Relaxed structures from a DFT study of interstitial O in amorphous In-Zn oxide (In:Zn = 1:3)

They can include metastable forms and reference structures, such as a clean host or a free molecule. Learned potentials proposed many of the starting structures, and made any amorphous part.

A periodic cell (In18O82Zn54), relaxed in r2SCAN:
154
Lattice="12.3941 0 0 0 12.3941 0 0 0 12.3941" pbc="T T T"
Zn 8.099 9.889 0.089
Zn 9.246 0.735 0.299
Zn 10.49 7.444 0.395
O 10.033 9.301 0.406
Zn 1.333 8.351 0.473
O 8.753 2.792 0.669
Zn 8.911 4.78 0.672
O 0.709 4.725 0.844
O 8.203 11.647 0.924
Zn 1.555 11.937 0.965
O 0.639 1.395 1.151
O 6.967 5.014 1.239
O 4.784 11.432 1.239
O 12.229 11.081 1.322
O 5.697 1.747 1.441
Zn 6.505 12.295 1.371
O 12.154 7.708 1.518
O 7.023 9.009 1.467
O 10.097 5.895 1.628
In 6.501 7.053 1.557
O 3.275 4.569 1.694
Zn 3.04 6.673 1.946
In 1.53 3.097 2.002
Zn 7.144 3.113 2.008
O 2.51 8.755 2.003
Zn 3.98 0.835 2.069
O 10.147 0.894 2.187
In 11.288 9.528 2.246
Zn 10.326 2.77 2.319
Zn 3.67 10.259 2.376
Zn 11.939 0.293 2.497
In 12.208 5.761 2.45
O 2.581 11.9 2.647
O 4.85 6.714 2.797
O 12.018 3.534 2.973
Zn 4.705 4.665 2.98
Zn 8.001 9.196 3.056
Zn 8.936 12.066 3.058
O 2.87 2.052 3.212
O 7.026 0.128 3.317
O 8.87 3.613 3.298
O 1.642 6.317 3.397
O 7.851 7.181 3.37
O 9.661 10.18 3.383
In 9.18 5.645 3.617
O 6.033 3.413 3.686
Zn 1.663 8.327 3.72
O 4.65 9.833 4.018
O 12.278 9.026 4.128
Zn 6.028 11.106 4.207
Zn 6.221 1.633 4.31
O 11.136 5.772 4.339
O 0.027 0.165 4.363
Zn 2.103 0.351 4.416
Zn 4.819 7.857 4.379
Zn 3.376 3.036 4.78
Zn 12.008 3.938 4.905
O 7.407 9.836 4.867
O 4.196 4.772 4.973
Zn 0.234 10.678 5.087
Zn 8.926 3.114 5.15
Zn 11.455 7.531 5.222
O 2.969 8.008 5.191
O 9.327 12.365 5.176
Zn 7.718 7.353 5.345
O 1.509 3.865 5.408
In 2.329 5.873 5.389
Zn 6.128 4.332 5.526
O 5.799 0.17 5.603
O 8.003 5.262 5.599
In 9.407 10.168 5.583
O 2.063 11.076 5.63
Zn 3.533 9.858 5.702
O 9.605 7.968 5.765
O 3.217 1.464 5.945
O 7.358 2.418 5.927
O 10.688 2.842 5.861
Zn 7.681 0.277 6.025
O 5.936 7.634 6.034
In 11.128 0.669 6.101
O 0.549 6.906 6.297
O 11.21 10.791 6.494
Zn 6.481 9.521 6.649
O 0.61 0.803 7.099
In 1.727 2.524 7.09
O 4.841 10.425 7.099
In 4.575 0.312 7.28
O 3.106 6.171 7.37
Zn 5.007 6.615 7.461
Zn 1.84 7.856 7.5
O 8.248 9.661 7.454
Zn 1.721 11.449 7.508
O 5.982 4.837 7.596
In 8.111 5.183 7.715
Zn 10.614 3.307 7.838
Zn 11.866 6.32 7.819
Zn 9.316 8.066 7.775
Zn 7.408 2.12 7.871
O 8.012 0.172 7.974
O 0.29 3.865 8.001
O 10.273 5.306 8.159
O 2.399 9.492 8.242
O 10.575 1.301 8.266
Zn 11.239 10.107 8.366
O 5.607 1.804 8.459
O 11.064 8.165 8.54
O 6.899 11.794 8.623
O 2.99 3.121 8.694
O 8.59 3.363 8.653
Zn 4.32 9.532 8.726
O 3.085 12.326 8.688
Zn 12.246 0.554 8.943
In 2.115 5.124 8.928
O 8.164 6.923 8.911
O 0.999 6.886 9.046
O 0.38 11.114 8.99
In 4.966 3.727 9.126
O 5.185 7.781 9.052
Zn 8.156 10.332 9.294
Zn 9.695 0.249 9.713
Zn 0.022 3.217 9.787
O 10.006 10.711 9.762
Zn 9.665 6.078 9.947
Zn 6.434 0.691 10.057
Zn 6.899 7.82 10.123
Zn 12.162 7.824 10.184
In 1.841 10.283 10.211
O 0.781 1.52 10.301
O 3.885 5.324 10.259
In 2.851 1.191 10.403
O 8.21 1.07 10.716
O 1.107 4.573 10.66
O 3.837 9.561 10.722
In 8.77 3.045 10.799
O 7.327 9.527 10.777
O 6.148 3.397 10.857
In 4.13 7.406 10.896
O 4.862 0.525 11.059
O 10.948 3.21 11.128
O 8.496 5.092 11.171
O 11.047 6.539 11.185
O 0.412 9.232 11.358
O 10.742 0.178 11.53
Zn 6.507 5.083 11.648
O 2.351 11.781 11.617
Zn 11.045 10.624 11.663
Zn 11.883 4.878 11.754
O 5.999 6.933 11.779
Zn 4.316 11.162 11.798
Zn 12.015 1.539 11.926
O 3.195 2.643 11.915
In 2.672 4.7 12.033
Zn 5.097 2.268 12.106
O 2.691 6.906 12.332

A periodic cell (In18O82Zn54), relaxed in HSE06:
154
Lattice="12.3941 0 0 0 12.3941 0 0 0 12.3941" pbc="T T T"
Zn 8.091 9.882 0.1
Zn 9.241 0.728 0.311
Zn 10.509 7.449 0.392
O 10.043 9.305 0.412
Zn 1.339 8.341 0.478
O 8.783 2.803 0.672
Zn 8.903 4.79 0.662
O 0.712 4.73 0.844
O 8.184 11.649 0.919
Zn 1.555 11.934 0.982
O 0.643 1.399 1.15
O 6.97 5.019 1.23
O 4.783 11.424 1.243
O 5.692 1.759 1.441
O 12.239 11.084 1.359
Zn 6.494 12.301 1.39
O 12.153 7.712 1.529
O 7.041 8.973 1.474
O 10.102 5.893 1.616
In 6.491 7.041 1.553
O 3.276 4.562 1.669
Zn 3.041 6.667 1.941
In 1.516 3.104 1.989
Zn 7.137 3.129 2.014
O 2.515 8.757 2.004
Zn 3.979 0.852 2.08
O 10.139 0.892 2.204
In 11.288 9.535 2.242
Zn 10.305 2.774 2.304
In 12.212 5.762 2.442
Zn 3.674 10.265 2.393
Zn 11.933 0.305 2.504
O 2.598 11.919 2.659
O 4.853 6.713 2.789
O 12.012 3.54 2.955
Zn 4.686 4.662 2.983
Zn 8.011 9.167 3.069
Zn 8.934 12.058 3.072
O 2.855 2.083 3.194
O 7.024 0.132 3.328
O 8.864 3.631 3.3
O 1.64 6.306 3.394
O 7.851 7.154 3.373
O 9.665 10.166 3.384
In 9.194 5.647 3.592
O 6.023 3.415 3.7
Zn 1.658 8.318 3.712
O 4.654 9.837 4.03
O 12.278 9.032 4.116
Zn 6.034 11.11 4.236
Zn 6.247 1.638 4.33
O 11.132 5.779 4.314
O 0.022 0.171 4.373
Zn 2.093 0.346 4.431
Zn 4.81 7.858 4.378
Zn 3.336 3.045 4.78
Zn 12.003 3.928 4.885
O 7.413 9.835 4.867
O 4.176 4.777 4.967
Zn 0.226 10.681 5.088
Zn 8.923 3.15 5.159
Zn 11.453 7.537 5.203
O 2.964 8.007 5.187
O 9.332 12.343 5.196
Zn 7.724 7.327 5.343
O 1.497 3.877 5.424
In 2.319 5.88 5.389
Zn 6.116 4.347 5.525
O 5.804 0.174 5.623
O 8.01 5.247 5.616
In 9.405 10.16 5.585
O 2.054 11.066 5.642
Zn 3.535 9.862 5.705
O 9.602 7.969 5.763
O 3.204 1.467 5.942
O 7.377 2.4 5.932
O 10.689 2.831 5.851
Zn 7.693 0.279 6.049
O 5.941 7.623 6.028
In 11.126 0.664 6.106
O 0.541 6.908 6.285
O 11.202 10.786 6.49
Zn 6.48 9.507 6.644
O 0.61 0.809 7.091
In 1.715 2.528 7.088
O 4.844 10.427 7.108
In 4.569 0.332 7.274
O 3.099 6.185 7.36
Zn 5.007 6.614 7.465
Zn 1.837 7.852 7.495
O 8.249 9.659 7.452
Zn 1.731 11.452 7.521
O 5.982 4.831 7.602
In 8.108 5.173 7.723
Zn 10.636 3.309 7.825
Zn 11.86 6.33 7.811
Zn 9.314 8.06 7.772
Zn 7.403 2.135 7.878
O 7.999 0.185 7.998
O 0.278 3.843 8.011
O 10.265 5.314 8.145
O 10.591 1.297 8.268
O 2.394 9.487 8.258
Zn 11.242 10.117 8.363
O 5.599 1.811 8.454
O 11.06 8.176 8.54
O 2.989 3.18 8.633
O 6.929 11.818 8.646
O 8.599 3.369 8.656
Zn 4.311 9.526 8.729
O 3.093 12.358 8.68
Zn 12.262 0.551 8.933
In 2.121 5.141 8.92
O 8.158 6.91 8.901
O 0.989 6.876 9.03
O 0.391 11.11 9
In 4.947 3.729 9.117
O 5.178 7.779 9.059
Zn 8.16 10.331 9.294
Zn 9.685 0.264 9.708
Zn 0.085 3.205 9.805
O 10.008 10.728 9.756
Zn 9.665 6.07 9.935
Zn 6.43 0.722 10.061
Zn 6.894 7.811 10.121
Zn 12.157 7.814 10.174
In 1.834 10.26 10.219
O 0.803 1.498 10.302
O 3.873 5.337 10.252
In 2.856 1.141 10.434
O 8.212 1.107 10.716
O 1.126 4.595 10.657
O 3.826 9.543 10.73
In 8.835 3.046 10.795
O 6.098 3.405 10.844
O 7.354 9.505 10.775
In 4.136 7.399 10.901
O 4.862 0.51 11.067
O 10.978 3.213 11.121
O 8.499 5.07 11.156
O 11.04 6.538 11.179
O 0.421 9.213 11.353
O 10.733 0.181 11.536
Zn 6.515 5.071 11.638
Zn 11.008 10.622 11.637
O 2.349 11.752 11.625
Zn 11.899 4.888 11.743
O 5.993 6.922 11.779
Zn 4.319 11.143 11.807
Zn 12.024 1.522 11.918
O 3.186 2.642 11.88
In 2.682 4.699 12.022
Zn 5.082 2.268 12.103
O 2.702 6.901 12.329

A periodic cell (In18O82Zn54, charge -1, net moment 1 μB), relaxed in r2SCAN:
154
Lattice="12.3941 0 0 0 12.3941 0 0 0 12.3941" pbc="T T T"
Zn 9.228 0.691 0.236
Zn 10.513 7.438 0.405
O 10.095 9.308 0.423
Zn 1.359 8.338 0.474
O 8.775 2.796 0.669
Zn 8.919 4.783 0.665
O 0.717 4.734 0.821
O 8.189 11.63 0.913
Zn 1.589 11.966 0.991
O 0.604 1.377 1.131
O 6.981 5.016 1.22
O 4.774 11.474 1.238
O 12.256 11.057 1.343
O 5.719 1.779 1.43
O 7.12 8.983 1.35
Zn 6.509 12.325 1.37
In 6.534 7.053 1.531
O 12.177 7.695 1.529
O 10.117 5.88 1.628
O 3.304 4.611 1.672
In 1.566 3.086 1.914
Zn 3.062 6.667 1.946
Zn 7.145 3.109 2.024
O 2.514 8.746 2.011
Zn 4.007 0.853 2.086
O 10.146 0.867 2.128
Zn 10.324 2.755 2.269
In 11.298 9.497 2.288
Zn 3.668 10.267 2.344
Zn 11.939 0.308 2.51
In 12.218 5.733 2.452
O 2.582 11.908 2.681
O 4.888 6.704 2.766
O 12.031 3.51 2.939
Zn 4.713 4.639 2.987
Zn 8.014 9.217 2.981
Zn 8.922 12.104 3.077
O 2.889 2.087 3.157
O 7.007 0.14 3.315
O 8.886 3.579 3.304
O 7.902 7.186 3.334
O 1.643 6.285 3.395
O 9.669 10.207 3.373
In 9.19 5.613 3.619
O 6.046 3.388 3.711
Zn 1.643 8.29 3.709
O 4.672 9.82 3.949
O 12.268 8.999 4.144
Zn 6.019 11.125 4.247
O 11.149 5.758 4.347
Zn 4.838 7.845 4.341
O 0.009 0.163 4.367
Zn 6.308 1.621 4.428
Zn 2.109 0.322 4.466
Zn 3.379 2.998 4.779
O 7.399 9.787 4.779
Zn 12.044 3.889 4.877
O 4.193 4.749 4.972
O 2.986 7.956 5.131
Zn 0.172 10.67 5.096
O 9.304 0.003 5.17
Zn 8.931 3.069 5.159
Zn 7.75 7.354 5.314
Zn 11.44 7.511 5.256
O 1.527 3.839 5.429
In 2.331 5.857 5.401
Zn 6.134 4.317 5.55
O 8.027 5.279 5.582
Zn 3.465 9.818 5.584
In 9.365 10.17 5.558
O 1.992 11.015 5.626
O 5.898 0.137 5.692
O 9.606 7.994 5.813
O 3.229 1.396 5.907
O 10.707 2.835 5.852
O 7.359 2.479 5.996
O 5.943 7.565 5.979
In 11.118 0.669 6.126
Zn 7.75 0.172 6.245
O 0.577 6.963 6.323
Zn 6.395 9.454 6.54
O 11.155 10.795 6.493
O 4.751 10.334 6.9
O 0.621 0.748 7.094
In 1.784 2.447 7.105
In 4.701 0.122 7.427
O 3.112 6.192 7.378
O 8.114 9.714 7.391
Zn 5.018 6.656 7.484
Zn 1.739 11.39 7.519
O 5.988 4.867 7.599
Zn 1.912 7.896 7.556
In 8.133 5.173 7.693
Zn 10.666 3.343 7.824
Zn 11.848 6.421 7.827
Zn 9.233 8.195 7.841
Zn 7.474 2.034 7.932
O 0.354 3.825 7.997
O 8.098 0.164 8.114
O 10.312 5.309 8.151
O 10.659 1.376 8.294
O 2.511 9.524 8.311
Zn 11.137 10.142 8.387
O 5.637 1.78 8.488
O 11.008 8.187 8.585
O 3.009 3.112 8.72
O 8.596 3.377 8.673
O 3.021 12.367 8.69
Zn 4.55 9.784 8.835
In 2.093 5.119 8.9
O 8.168 6.913 8.887
Zn 12.276 0.512 8.952
O 5.214 7.87 9.035
O 0.332 11.05 9.008
In 4.994 3.714 9.103
O 1.001 6.923 9.061
Zn 7.813 10.729 9.083
O 5.899 11.288 9.063
Zn 9.616 0.304 9.605
O 9.739 10.759 9.567
Zn 0.015 3.2 9.779
Zn 9.676 6.092 9.928
Zn 6.39 0.56 10.014
Zn 6.929 7.888 10.07
O 3.881 5.352 10.226
Zn 12.155 7.858 10.202
In 1.877 10.285 10.214
O 0.775 1.512 10.31
In 2.846 1.235 10.424
O 1.096 4.579 10.64
O 7.556 9.565 10.634
O 8.16 1.056 10.767
In 8.723 3.044 10.806
O 3.835 9.568 10.831
O 6.139 3.45 10.869
In 4.142 7.439 10.852
O 4.816 0.64 11.117
O 10.937 3.184 11.132
O 8.518 5.106 11.166
O 11.055 6.542 11.185
O 0.424 9.258 11.387
O 10.747 0.089 11.458
Zn 6.526 5.141 11.614
O 2.325 11.803 11.622
Zn 11.873 4.863 11.738
O 6.037 6.992 11.729
Zn 4.321 11.236 11.778
Zn 11.972 1.513 11.901
Zn 11.277 10.665 11.9
O 3.127 2.677 11.999
In 2.675 4.749 12.004
Zn 5.071 2.343 12.123
O 2.712 6.925 12.315
Zn 8.193 9.917 12.39

A periodic cell (In18O82Zn54, charge -1, net moment 1 μB), relaxed in HSE06:
154
Lattice="12.3941 0 0 0 12.3941 0 0 0 12.3941" pbc="T T T"
Zn 9.202 0.682 0.276
Zn 10.532 7.427 0.397
Zn 1.357 8.347 0.482
O 10.079 9.284 0.452
Zn 8.92 4.776 0.645
O 8.858 2.794 0.653
O 0.76 4.76 0.795
O 8.138 11.627 0.907
Zn 1.558 11.946 1.004
O 0.556 1.342 1.108
O 7.01 5.02 1.23
O 12.228 11.037 1.323
O 4.746 11.515 1.254
O 5.756 1.828 1.442
O 7.118 8.961 1.353
Zn 6.492 12.358 1.424
O 3.428 4.723 1.545
In 6.54 7.044 1.534
O 12.179 7.689 1.532
O 10.149 5.852 1.595
In 1.578 3.055 1.731
Zn 3.106 6.703 1.921
O 2.52 8.784 2.008
Zn 4.002 0.874 2.088
Zn 7.149 3.133 2.073
O 10.113 0.855 2.174
Zn 10.329 2.751 2.244
In 11.284 9.492 2.276
In 12.257 5.721 2.436
Zn 3.659 10.311 2.388
Zn 11.905 0.28 2.502
O 2.556 11.961 2.708
O 4.92 6.745 2.778
O 12.048 3.512 2.874
O 2.972 2.257 2.966
Zn 4.704 4.637 2.965
Zn 8.014 9.205 2.981
Zn 8.902 12.098 3.132
O 8.882 3.587 3.286
O 7.934 7.164 3.326
O 6.986 0.16 3.371
O 1.665 6.296 3.369
O 9.667 10.187 3.381
In 9.222 5.606 3.557
Zn 1.644 8.293 3.69
O 6.045 3.407 3.785
O 4.663 9.857 3.985
O 12.257 8.991 4.118
O 11.152 5.756 4.303
Zn 4.826 7.871 4.348
Zn 6.02 11.145 4.327
O 12.369 0.115 4.364
Zn 2.059 0.269 4.515
Zn 6.297 1.638 4.517
Zn 3.253 3.049 4.683
Zn 12.045 3.856 4.817
O 7.4 9.778 4.786
O 4.14 4.785 4.923
O 2.975 7.98 5.131
Zn 0.155 10.636 5.107
Zn 8.92 3.128 5.159
Zn 11.434 7.502 5.219
O 9.317 12.323 5.204
Zn 7.772 7.295 5.296
O 1.496 3.891 5.436
In 2.317 5.889 5.385
Zn 6.058 4.423 5.533
O 8.035 5.223 5.588
Zn 3.481 9.831 5.627
In 9.362 10.139 5.562
O 1.967 10.972 5.668
O 5.879 0.137 5.778
O 3.109 1.442 5.759
O 10.714 2.813 5.819
O 9.6 7.976 5.817
O 7.472 2.341 6.04
O 5.966 7.518 5.968
In 11.11 0.655 6.108
Zn 7.778 0.211 6.273
O 0.566 6.976 6.302
Zn 6.425 9.389 6.527
O 11.147 10.755 6.507
O 4.8 10.287 6.942
O 0.593 0.77 7.072
In 1.792 2.445 7.078
O 3.121 6.233 7.356
O 8.138 9.703 7.414
Zn 5.03 6.667 7.515
Zn 1.909 7.908 7.542
Zn 1.762 11.44 7.538
In 4.795 0.051 7.563
O 5.985 4.853 7.583
In 8.134 5.127 7.691
Zn 10.702 3.312 7.791
Zn 11.847 6.399 7.8
Zn 9.226 8.157 7.848
Zn 7.514 2.002 8.001
O 0.346 3.794 7.986
O 10.311 5.286 8.125
O 8.065 0.09 8.174
O 10.619 1.318 8.282
O 2.507 9.531 8.344
Zn 11.274 10.069 8.337
O 5.665 1.791 8.527
O 3.007 0.126 8.624
O 3.014 3.19 8.644
O 11.006 8.166 8.572
O 8.619 3.37 8.701
Zn 12.264 0.525 8.923
In 2.112 5.15 8.864
O 8.163 6.863 8.867
Zn 4.505 9.745 8.864
O 0.989 6.916 9.021
Zn 7.58 10.703 9.018
O 0.377 11.074 9.016
In 4.982 3.715 9.088
O 5.258 7.88 9.066
O 5.722 11.327 9.216
Zn 9.534 0.253 9.592
Zn 0.101 3.209 9.783
O 10.082 10.701 9.818
Zn 9.672 6.045 9.906
Zn 6.339 0.63 10.111
Zn 6.985 7.898 10.092
O 3.872 5.403 10.193
Zn 12.153 7.819 10.191
In 1.858 10.245 10.246
O 0.774 1.495 10.297
In 2.814 1.206 10.469
O 7.819 9.531 10.543
O 1.127 4.625 10.611
O 8.14 1.089 10.772
In 8.851 3.019 10.811
O 5.985 3.483 10.899
In 4.182 7.451 10.874
O 3.81 9.553 10.876
O 10.996 3.202 11.11
O 8.513 5.054 11.145
O 4.748 0.702 11.188
O 11.037 6.529 11.168
O 0.407 9.227 11.372
O 10.695 0.11 11.461
Zn 6.538 5.123 11.622
O 2.305 11.778 11.625
Zn 11.91 4.884 11.719
O 6.068 6.991 11.734
Zn 11.201 10.635 11.85
Zn 4.305 11.246 11.786
Zn 11.954 1.491 11.867
In 2.705 4.815 11.96
O 2.992 2.69 12.058
Zn 4.969 2.411 12.198
O 2.714 6.977 12.284
Zn 8.174 9.908 12.388

A periodic cell (In18O82Zn54, charge -1, net moment 1 μB), relaxed in HSE06:
154
Lattice="12.3941 0 0 0 12.3941 0 0 0 12.3941" pbc="T T T"
Zn 8.153 9.882 0.01
Zn 9.169 0.663 0.282
Zn 10.552 7.412 0.377
Zn 1.35 8.398 0.489
O 10.071 9.258 0.462
Zn 8.978 4.778 0.604
O 8.884 2.785 0.652
O 0.879 4.743 0.828
O 8.099 11.613 0.909
Zn 1.547 11.909 1.004
O 0.454 1.248 1.083
O 4.102 5.035 1.135
O 4.717 11.562 1.246
O 7.132 5.04 1.272
O 12.236 10.984 1.338
O 5.766 1.863 1.438
O 7.115 8.938 1.359
O 12.193 7.679 1.525
Zn 6.47 12.364 1.453
O 10.234 5.811 1.565
In 6.503 7.021 1.561
In 1.433 2.917 1.68
Zn 3.254 6.774 1.848
O 2.482 8.94 1.995
Zn 4.015 1.011 2.067
Zn 7.177 3.16 2.093
O 10.072 0.823 2.183
Zn 10.312 2.718 2.232
In 11.263 9.452 2.286
In 12.323 5.73 2.434
Zn 3.646 10.422 2.415
Zn 11.834 0.184 2.505
O 2.568 12.198 2.701
O 3.151 2.692 2.757
Zn 4.577 4.337 2.821
O 4.918 6.979 2.821
O 12.041 3.479 2.852
Zn 7.99 9.197 2.987
Zn 8.868 12.077 3.158
O 8.902 3.581 3.294
O 1.78 6.301 3.273
O 7.974 7.162 3.331
O 6.965 0.17 3.395
O 9.655 10.168 3.391
In 9.247 5.601 3.492
Zn 1.683 8.309 3.651
O 6.052 3.377 3.794
O 4.585 9.973 4.045
O 12.262 8.95 4.111
O 11.177 5.742 4.272
O 12.324 0.057 4.362
Zn 4.825 7.985 4.397
Zn 6.005 11.176 4.375
Zn 1.977 0.223 4.56
Zn 6.308 1.646 4.579
Zn 3.151 3.078 4.663
Zn 12.018 3.864 4.809
O 4.114 4.795 4.803
O 7.371 9.778 4.793
Zn 0.117 10.575 5.133
Zn 8.91 3.16 5.172
Zn 11.427 7.483 5.221
O 2.945 8.022 5.16
O 9.307 12.283 5.213
In 2.344 5.917 5.341
Zn 7.771 7.261 5.287
O 1.463 3.932 5.429
Zn 5.997 4.528 5.448
O 8.011 5.199 5.578
In 9.345 10.112 5.571
O 3.01 1.474 5.664
Zn 3.463 9.858 5.708
O 1.923 10.958 5.69
O 5.867 0.148 5.837
O 10.715 2.802 5.815
O 9.597 7.954 5.822
O 5.971 7.514 5.986
In 11.088 0.639 6.108
O 7.537 2.275 6.067
Zn 7.789 0.194 6.301
O 0.567 6.951 6.281
O 11.129 10.734 6.526
Zn 6.438 9.37 6.554
O 4.822 10.274 6.999
O 0.579 0.774 7.063
In 1.768 2.458 7.074
O 3.129 6.221 7.328
O 8.146 9.689 7.431
Zn 5.029 6.667 7.539
Zn 1.91 7.897 7.513
O 5.963 4.845 7.555
Zn 1.753 11.448 7.557
In 4.847 0.012 7.652
In 8.109 5.106 7.683
Zn 10.691 3.299 7.787
Zn 11.853 6.368 7.783
Zn 9.227 8.132 7.853
Zn 7.524 1.983 8.023
O 0.335 3.796 7.991
O 10.303 5.272 8.104
O 8.045 0.059 8.208
O 10.598 1.301 8.283
O 2.501 9.521 8.338
Zn 11.269 10.05 8.354
O 3.01 0.14 8.617
O 5.679 1.786 8.562
O 3.013 3.188 8.627
O 11.012 8.142 8.565
O 8.621 3.364 8.708
Zn 12.249 0.523 8.912
In 2.13 5.155 8.861
O 8.161 6.839 8.86
Zn 4.507 9.715 8.903
O 0.991 6.902 8.999
O 0.372 11.076 9.018
In 4.987 3.718 9.081
O 5.262 7.864 9.091
Zn 7.584 10.672 9.054
O 5.728 11.309 9.309
Zn 9.522 0.226 9.603
Zn 0.105 3.227 9.79
O 10.068 10.668 9.827
Zn 9.677 6.012 9.897
Zn 6.999 7.848 10.119
Zn 6.338 0.648 10.167
O 3.875 5.406 10.169
Zn 12.161 7.794 10.179
In 1.848 10.225 10.245
O 0.759 1.495 10.286
In 2.79 1.198 10.486
O 1.165 4.615 10.626
O 7.837 9.487 10.556
O 8.141 1.093 10.79
In 8.85 3.022 10.815
O 5.967 3.485 10.906
In 4.19 7.441 10.908
O 3.802 9.552 10.881
O 11.012 3.215 11.13
O 8.495 5.048 11.133
O 4.718 0.736 11.2
O 11.056 6.494 11.158
O 0.374 9.226 11.354
O 10.66 0.07 11.461
O 2.289 11.766 11.623
Zn 11.974 4.889 11.749
Zn 6.489 5.097 11.72
O 6.078 6.985 11.745
Zn 11.897 1.467 11.819
Zn 11.177 10.591 11.827
Zn 4.301 11.252 11.783
In 2.757 4.814 11.973
O 2.924 2.66 12.146
Zn 4.936 2.455 12.21
O 2.66 7.029 12.269

A periodic cell (In18O82Zn54, charge -1, net moment 1 μB), relaxed in HSE06:
154
Lattice="12.3941 0 0 0 12.3941 0 0 0 12.3941" pbc="T T T"
Zn 8.092 9.918 0.016
Zn 9.214 0.731 0.323
Zn 10.472 7.453 0.395
O 10.081 9.333 0.352
Zn 1.36 8.35 0.463
Zn 8.933 4.693 0.638
O 8.765 2.73 0.731
O 0.764 4.797 0.879
O 8.168 11.641 0.91
O 4.976 10.992 1.033
Zn 1.694 11.985 0.991
O 0.695 1.394 1.191
O 6.981 4.952 1.185
O 7.191 8.831 1.33
O 5.657 1.689 1.36
Zn 6.402 12.191 1.354
In 6.499 6.964 1.497
O 12.151 7.713 1.497
O 0.064 11.077 1.531
O 10.092 5.874 1.587
O 3.305 4.542 1.666
Zn 3.042 6.642 1.928
In 1.493 3.148 1.999
Zn 7.111 3.06 2.013
O 2.52 8.76 2.002
Zn 4.03 1.136 2.192
In 11.325 9.557 2.182
O 10.139 0.84 2.261
Zn 10.269 2.734 2.3
Zn 3.767 10.244 2.305
In 12.194 5.782 2.447
Zn 11.954 0.308 2.508
O 2.866 12.032 2.608
O 4.865 6.697 2.762
O 11.977 3.54 2.942
Zn 4.705 4.631 2.998
Zn 8.021 9.109 2.968
Zn 8.846 12.024 3.033
O 6.943 0.095 3.26
O 2.763 2.154 3.288
O 8.867 3.605 3.336
O 7.84 7.105 3.328
O 9.666 10.136 3.295
O 1.639 6.298 3.394
In 9.188 5.62 3.576
O 5.976 3.283 3.662
Zn 1.655 8.321 3.691
O 4.648 9.849 4.023
O 12.266 9.025 4.098
O 11.127 5.776 4.306
Zn 4.796 7.87 4.336
Zn 6.067 11.094 4.284
O 0.005 0.204 4.394
Zn 2.122 0.37 4.388
Zn 6.485 1.546 4.487
O 7.402 9.686 4.77
Zn 3.358 3.048 4.878
Zn 12.009 3.901 4.87
O 4.195 4.776 4.972
Zn 0.219 10.696 5.036
Zn 8.926 3.188 5.211
Zn 11.451 7.532 5.187
O 2.954 8.009 5.169
O 9.107 12.215 5.213
Zn 7.694 7.334 5.283
In 2.31 5.877 5.386
In 9.419 10.073 5.446
O 1.482 3.874 5.471
Zn 6.136 4.271 5.525
O 8.027 5.301 5.595
O 2.029 11.114 5.61
O 5.998 0.085 5.736
Zn 3.495 9.882 5.663
O 9.601 7.948 5.766
O 10.692 2.833 5.884
In 10.957 0.617 6.028
O 3.192 1.439 5.981
O 7.307 2.604 5.951
O 5.908 7.605 5.994
O 0.532 6.922 6.277
O 11.177 10.77 6.411
Zn 6.432 9.45 6.583
Zn 7.773 12.143 6.658
In 1.672 2.482 7.122
O 4.813 10.386 7.068
O 0.379 0.864 7.154
In 4.669 0.307 7.305
O 3.059 6.182 7.358
Zn 4.966 6.617 7.431
O 8.22 9.756 7.351
Zn 1.824 7.857 7.495
Zn 1.683 11.513 7.488
O 9.391 0.806 7.643
O 5.955 4.898 7.581
In 8.065 5.229 7.7
Zn 7.607 2.034 7.785
Zn 10.669 3.442 7.8
Zn 11.843 6.404 7.811
Zn 9.284 8.143 7.771
O 0.325 3.874 8.074
O 10.261 5.381 8.131
O 2.325 9.532 8.204
O 5.704 1.88 8.34
Zn 11.224 10.164 8.289
O 6.975 11.952 8.417
O 11.047 8.233 8.524
O 3.071 0 8.615
O 2.994 3.133 8.646
O 8.541 3.46 8.633
Zn 4.257 9.505 8.677
In 2.074 5.107 8.91
O 8.161 6.967 8.89
Zn 12.228 0.599 9.03
In 4.969 3.727 9.044
O 0.978 6.89 9.039
O 5.171 7.784 9.016
O 0.346 11.161 8.995
O 10.728 1.901 9.1
Zn 8.042 10.51 9.198
Zn 9.676 0.263 9.742
O 9.969 10.75 9.683
Zn 6.479 0.736 9.896
Zn 0.016 3.193 9.886
Zn 9.645 6.095 9.928
Zn 6.874 7.866 10.093
O 3.844 5.333 10.211
Zn 12.146 7.848 10.163
In 1.814 10.293 10.191
In 2.886 1.165 10.399
O 0.845 1.513 10.374
O 3.77 9.497 10.644
O 8.215 1.135 10.701
In 9.05 3.005 10.671
O 1.129 4.588 10.683
O 7.358 9.577 10.681
O 6.048 3.413 10.792
O 4.907 0.491 10.936
In 4.132 7.37 10.859
O 8.561 4.996 11.131
O 11.029 6.577 11.164
O 0.414 9.244 11.341
O 11.046 3.265 11.406
Zn 10.968 10.579 11.497
O 10.751 0.132 11.601
Zn 6.579 5.03 11.578
O 2.397 11.759 11.591
O 6.014 6.885 11.707
Zn 4.372 11.111 11.674
Zn 11.948 4.981 11.788
O 3.21 2.615 11.904
Zn 12.045 1.493 11.975
Zn 5.124 2.222 12.007
In 2.727 4.672 12.005
O 2.722 6.896 12.324
